Relaxed structures from a DFT study of these cases, among others:
- an antiparallel bilayer of SnSe2 on GaSe in AbbA BaC stacking; sites lettered from the bottom, anions in capitals, strained to a common lattice
- an antiparallel bilayer of SnSe2 on GaSe in AbbA CbA stacking; sites lettered from the bottom, anions in capitals, strained to a common lattice
- an antiparallel bilayer of SnSe2 on GaSe midway between AbbA BaC and AbbA CbA stacking; sites lettered from the bottom, anions in capitals, strained to a common lattice
- an antiparallel bilayer of SnSe2 on GaSe in AbbA AcB stacking; sites lettered from the bottom, anions in capitals, strained to a common lattice
- an antiparallel bilayer of SnSe2 on GaSe sliding from AbbA BaC to AbbA CbA stacking; sites lettered from the bottom, anions in capitals, strained to a common lattice
- an antiparallel bilayer of SnSe2 on GaSe with its upper layer shifted 1/6 of the cell's long diagonal from AbbA AcB stacking; sites lettered from the bottom, anions in capitals, strained to a common lattice
- an antiparallel bilayer of SnSe2 on GaSe with its upper layer shifted 5/12 of the cell's long diagonal from AbbA AcB stacking; sites lettered from the bottom, anions in capitals, strained to a common lattice
- an antiparallel bilayer of SnSe2 on GaSe with its upper layer shifted 7/12 of the cell's long diagonal from AbbA AcB stacking; sites lettered from the bottom, anions in capitals, strained to a common lattice

They can include metastable forms, forms that only their symmetry keeps from distorting, and reference structures, such as a clean host or a free molecule. Many lattices were held, and may come from another functional.

A free-standing sheet (2 Ga, 4 Se and 1 Sn atoms), relaxed in r2SCAN+rVV10:
7
Lattice="3.274 -1.8902 0 3.274 1.8902 0 0 0 26" pbc="T T F"
Se 0 0 7.098
Ga 2.183 0 8.248
Ga 2.183 0 10.681
Se 0 0 11.831
Se 0 0 15.743
Sn 4.365 0 17.337
Se 2.183 0 18.928

A free-standing sheet (2 Ga, 4 Se and 1 Sn atoms), relaxed in r2SCAN+rVV10 with the layers' lateral shift held:
7
Lattice="3.274 -1.8902 0 3.274 1.8902 0 0 0 26" pbc="T T F"
Se 0.013 0 7.234
Ga 2.195 0 8.383
Ga 2.173 0 10.817
Se 6.533 0 11.966
Se 1.1 0 15.59
Sn 5.454 0 17.183
Se 3.269 0 18.774

A free-standing sheet (2 Ga, 4 Se and 1 Sn atoms), relaxed in r2SCAN+rVV10:
7
Lattice="3.274 -1.8902 0 3.274 1.8902 0 0 0 26" pbc="T T F"
Se 0 0 7.434
Ga 2.183 0 8.583
Ga 2.183 0 11.017
Se 0 0 12.165
Se 2.183 0 15.414
Sn 0 0 17.007
Se 4.365 0 18.597

A free-standing sheet (2 Ga, 4 Se and 1 Sn atoms), relaxed in r2SCAN+rVV10 with the layers' lateral shift held:
7
Lattice="3.274 -1.8902 0 3.274 1.8902 0 0 0 26" pbc="T T F"
Se 6.541 0 7.399
Ga 2.176 0 8.548
Ga 2.189 0 10.982
Se 0.007 0 12.13
Se 2.728 0 15.437
Sn 0.546 0 17.03
Se 4.911 0 18.62

A free-standing sheet (2 Ga, 4 Se and 1 Sn atoms), relaxed in r2SCAN+rVV10 with the layers' lateral shift held:
7
Lattice="3.274 -1.8902 0 3.274 1.8902 0 0 0 26" pbc="T T F"
Se 6.546 0 7.377
Ga 2.181 0 8.526
Ga 2.185 0 10.96
Se 0.001 0 12.109
Se 3.28 0 15.458
Sn 1.09 0 17.051
Se 5.453 0 18.642

A free-standing sheet (2 Ga, 4 Se and 1 Sn atoms), relaxed in r2SCAN+rVV10 with the layers' lateral shift held:
7
Lattice="3.274 -1.8902 0 3.274 1.8902 0 0 0 26" pbc="T T F"
Se 0.003 0 7.409
Ga 2.186 0 8.558
Ga 2.181 0 10.992
Se 6.543 0 12.141
Se 3.828 0 15.423
Sn 1.634 0 17.016
Se 5.997 0 18.608

A free-standing sheet (2 Ga, 4 Se and 1 Sn atoms), relaxed in r2SCAN+rVV10:
7
Lattice="3.274 -1.8902 0 3.274 1.8902 0 0 0 26" pbc="T T F"
Se 0 0 7.452
Ga 2.183 0 8.601
Ga 2.183 0 11.035
Se 0 0 12.184
Se 4.365 0 15.389
Sn 2.183 0 16.982
Se 0 0 18.574

A free-standing sheet (2 Ga, 4 Se and 1 Sn atoms), relaxed in r2SCAN+rVV10 with the layers' lateral shift held:
7
Lattice="3.274 -1.8902 0 3.274 1.8902 0 0 0 26" pbc="T T F"
Se 6.537 0 7.236
Ga 2.172 0 8.385
Ga 2.191 0 10.819
Se 0.013 0 11.968
Se 5.445 0 15.587
Sn 3.278 0 17.181
Se 1.099 0 18.772

A free-standing sheet (2 Ga, 4 Se and 1 Sn atoms), relaxed in rev-vdW-DF2:
7
Lattice="3.2983 -1.9043 0 3.2983 1.9043 0 0 0 26" pbc="T T F"
Se 0 0 7.084
Ga 2.199 0 8.255
Ga 2.199 0 10.708
Se 0 0 11.881
Se 0 0 15.697
Sn 4.398 0 17.315
Se 2.199 0 18.929

A free-standing sheet (2 Ga, 4 Se and 1 Sn atoms), relaxed in rev-vdW-DF2 with the layers' lateral shift held:
7
Lattice="3.2983 -1.9043 0 3.2983 1.9043 0 0 0 26" pbc="T T F"
Se 0.015 0 7.219
Ga 2.214 0 8.39
Ga 2.186 0 10.843
Se 6.579 0 12.015
Se 1.109 0 15.544
Sn 5.493 0 17.162
Se 3.292 0 18.776

A free-standing sheet (2 Ga, 4 Se and 1 Sn atoms), relaxed in rev-vdW-DF2:
7
Lattice="3.2983 -1.9043 0 3.2983 1.9043 0 0 0 26" pbc="T T F"
Se 0 0 7.422
Ga 2.199 0 8.593
Ga 2.199 0 11.046
Se 0 0 12.218
Se 2.199 0 15.367
Sn 0 0 16.984
Se 4.398 0 18.596

A free-standing sheet (2 Ga, 4 Se and 1 Sn atoms), relaxed in rev-vdW-DF2 with the layers' lateral shift held:
7
Lattice="3.2983 -1.9043 0 3.2983 1.9043 0 0 0 26" pbc="T T F"
Se 6.588 0 7.39
Ga 2.19 0 8.561
Ga 2.207 0 11.014
Se 0.009 0 12.186
Se 2.75 0 15.384
Sn 0.55 0 17.002
Se 4.946 0 18.614

A free-standing sheet (2 Ga, 4 Se and 1 Sn atoms), relaxed in rev-vdW-DF2 with the layers' lateral shift held:
7
Lattice="3.2983 -1.9043 0 3.2983 1.9043 0 0 0 26" pbc="T T F"
Se 6.594 0 7.371
Ga 2.196 0 8.542
Ga 2.203 0 10.994
Se 0.002 0 12.167
Se 3.307 0 15.402
Sn 1.097 0 17.02
Se 5.491 0 18.633

A free-standing sheet (2 Ga, 4 Se and 1 Sn atoms), relaxed in rev-vdW-DF2 with the layers' lateral shift held:
7
Lattice="3.2983 -1.9043 0 3.2983 1.9043 0 0 0 26" pbc="T T F"
Se 0.006 0 7.411
Ga 2.204 0 8.582
Ga 2.195 0 11.035
Se 6.589 0 12.207
Se 3.86 0 15.356
Sn 1.645 0 16.974
Se 6.038 0 18.587

A free-standing sheet (2 Ga, 4 Se and 1 Sn atoms), relaxed in rev-vdW-DF2:
7
Lattice="3.2983 -1.9043 0 3.2983 1.9043 0 0 0 26" pbc="T T F"
Se 0 0 7.459
Ga 2.199 0 8.63
Ga 2.199 0 11.083
Se 0 0 12.255
Se 4.398 0 15.316
Sn 2.199 0 16.934
Se 0 0 18.548

A free-standing sheet (2 Ga, 4 Se and 1 Sn atoms), relaxed in rev-vdW-DF2 with the layers' lateral shift held:
7
Lattice="3.2983 -1.9043 0 3.2983 1.9043 0 0 0 26" pbc="T T F"
Se 6.581 0 7.226
Ga 2.184 0 8.397
Ga 2.211 0 10.849
Se 0.018 0 12.022
Se 5.482 0 15.535
Sn 3.303 0 17.154
Se 1.109 0 18.768

A free-standing sheet (2 Ga, 4 Se and 1 Sn atoms), relaxed in optB86b-vdW:
7
Lattice="3.2909 -1.9 0 3.2909 1.9 0 0 0 26" pbc="T T F"
Se 0 0 7.086
Ga 2.194 0 8.26
Ga 2.194 0 10.707
Se 0 0 11.882
Se 0 0 15.692
Sn 4.388 0 17.311
Se 2.194 0 18.926

A free-standing sheet (2 Ga, 4 Se and 1 Sn atoms), relaxed in optB86b-vdW with the layers' lateral shift held:
7
Lattice="3.2909 -1.9 0 3.2909 1.9 0 0 0 26" pbc="T T F"
Se 0.016 0 7.22
Ga 2.21 0 8.394
Ga 2.18 0 10.841
Se 6.564 0 12.016
Se 1.107 0 15.541
Sn 5.481 0 17.16
Se 3.285 0 18.774

A free-standing sheet (2 Ga, 4 Se and 1 Sn atoms), relaxed in optB86b-vdW:
7
Lattice="3.2909 -1.9 0 3.2909 1.9 0 0 0 26" pbc="T T F"
Se 0 0 7.421
Ga 2.194 0 8.594
Ga 2.194 0 11.042
Se 0 0 12.216
Se 2.194 0 15.366
Sn 0 0 16.984
Se 4.388 0 18.597

A free-standing sheet (2 Ga, 4 Se and 1 Sn atoms), relaxed in optB86b-vdW with the layers' lateral shift held:
7
Lattice="3.2909 -1.9 0 3.2909 1.9 0 0 0 26" pbc="T T F"
Se 6.573 0 7.387
Ga 2.185 0 8.56
Ga 2.203 0 11.008
Se 0.01 0 12.182
Se 2.743 0 15.387
Sn 0.549 0 17.004
Se 4.935 0 18.618

A free-standing sheet (2 Ga, 4 Se and 1 Sn atoms), relaxed in optB86b-vdW with the layers' lateral shift held:
7
Lattice="3.2909 -1.9 0 3.2909 1.9 0 0 0 26" pbc="T T F"
Se 6.579 0 7.369
Ga 2.191 0 8.542
Ga 2.198 0 10.99
Se 0.002 0 12.165
Se 3.299 0 15.402
Sn 1.095 0 17.021
Se 5.479 0 18.635

A free-standing sheet (2 Ga, 4 Se and 1 Sn atoms), relaxed in optB86b-vdW with the layers' lateral shift held:
7
Lattice="3.2909 -1.9 0 3.2909 1.9 0 0 0 26" pbc="T T F"
Se 0.006 0 7.408
Ga 2.2 0 8.581
Ga 2.19 0 11.03
Se 6.574 0 12.204
Se 3.851 0 15.357
Sn 1.642 0 16.976
Se 6.025 0 18.59

A free-standing sheet (2 Ga, 4 Se and 1 Sn atoms), relaxed in optB86b-vdW:
7
Lattice="3.2909 -1.9 0 3.2909 1.9 0 0 0 26" pbc="T T F"
Se 0 0 7.453
Ga 2.194 0 8.626
Ga 2.194 0 11.075
Se 0 0 12.25
Se 4.388 0 15.322
Sn 2.194 0 16.939
Se 0 0 18.554

A free-standing sheet (2 Ga, 4 Se and 1 Sn atoms), relaxed in optB86b-vdW with the layers' lateral shift held:
7
Lattice="3.2909 -1.9 0 3.2909 1.9 0 0 0 26" pbc="T T F"
Se 6.566 0 7.226
Ga 2.178 0 8.399
Ga 2.207 0 10.847
Se 0.019 0 12.022
Se 5.47 0 15.533
Sn 3.296 0 17.152
Se 1.107 0 18.767

A free-standing sheet (2 Ga, 4 Se and 1 Sn atoms), relaxed in LDA:
7
Lattice="3.2356 -1.8681 0 3.2356 1.8681 0 0 0 26" pbc="T T F"
Se 0 0 7.175
Ga 2.157 0 8.328
Ga 2.157 0 10.733
Se 0 0 11.887
Se 0 0 15.635
Sn 4.314 0 17.234
Se 2.157 0 18.829

A free-standing sheet (2 Ga, 4 Se and 1 Sn atoms), relaxed in LDA with the layers' lateral shift held:
7
Lattice="3.2356 -1.8681 0 3.2356 1.8681 0 0 0 26" pbc="T T F"
Se 0.012 0 7.311
Ga 2.168 0 8.464
Ga 2.147 0 10.869
Se 6.458 0 12.024
Se 1.086 0 15.479
Sn 5.39 0 17.079
Se 3.231 0 18.673

A free-standing sheet (2 Ga, 4 Se and 1 Sn atoms), relaxed in LDA:
7
Lattice="3.2356 -1.8681 0 3.2356 1.8681 0 0 0 26" pbc="T T F"
Se 0 0 7.539
Ga 2.157 0 8.692
Ga 2.157 0 11.098
Se 0 0 12.253
Se 2.157 0 15.262
Sn 0 0 16.862
Se 4.314 0 18.455

A free-standing sheet (2 Ga, 4 Se and 1 Sn atoms), relaxed in LDA with the layers' lateral shift held:
7
Lattice="3.2356 -1.8681 0 3.2356 1.8681 0 0 0 26" pbc="T T F"
Se 6.463 0 7.501
Ga 2.149 0 8.654
Ga 2.165 0 11.059
Se 0.009 0 12.214
Se 2.698 0 15.29
Sn 0.539 0 16.89
Se 4.852 0 18.483

A free-standing sheet (2 Ga, 4 Se and 1 Sn atoms), relaxed in LDA with the layers' lateral shift held:
7
Lattice="3.2356 -1.8681 0 3.2356 1.8681 0 0 0 26" pbc="T T F"
Se 6.468 0 7.482
Ga 2.154 0 8.635
Ga 2.161 0 11.04
Se 0.003 0 12.196
Se 3.245 0 15.307
Sn 1.076 0 16.907
Se 5.386 0 18.501

A free-standing sheet (2 Ga, 4 Se and 1 Sn atoms), relaxed in LDA with the layers' lateral shift held:
7
Lattice="3.2356 -1.8681 0 3.2356 1.8681 0 0 0 26" pbc="T T F"
Se 0.004 0 7.524
Ga 2.161 0 8.677
Ga 2.155 0 11.083
Se 6.466 0 12.24
Se 3.788 0 15.257
Sn 1.614 0 16.858
Se 5.923 0 18.452

A free-standing sheet (2 Ga, 4 Se and 1 Sn atoms), relaxed in LDA:
7
Lattice="3.2356 -1.8681 0 3.2356 1.8681 0 0 0 26" pbc="T T F"
Se 0 0 7.575
Ga 2.157 0 8.728
Ga 2.157 0 11.134
Se 0 0 12.291
Se 4.314 0 15.213
Sn 2.157 0 16.813
Se 0 0 18.408

A free-standing sheet (2 Ga, 4 Se and 1 Sn atoms), relaxed in LDA with the layers' lateral shift held:
7
Lattice="3.2356 -1.8681 0 3.2356 1.8681 0 0 0 26" pbc="T T F"
Se 6.461 0 7.317
Ga 2.147 0 8.471
Ga 2.165 0 10.876
Se 0.012 0 12.031
Se 5.381 0 15.47
Sn 3.24 0 17.07
Se 1.086 0 18.664

A free-standing sheet (2 Ga, 4 Se and 1 Sn atoms), relaxed in r2SCAN+rVV10 with the layers' lateral shift held:
7
Lattice="3.274 -1.8902 0 3.274 1.8902 0 0 0 26" pbc="T T F"
Se 3.272 1.878 7.319
Ga 2.181 -0.012 8.469
Ga 2.185 0.009 10.902
Se 3.276 -1.875 12.051
Se 3.278 0.461 15.512
Sn 1.09 0.476 17.106
Se 5.454 0.48 18.697
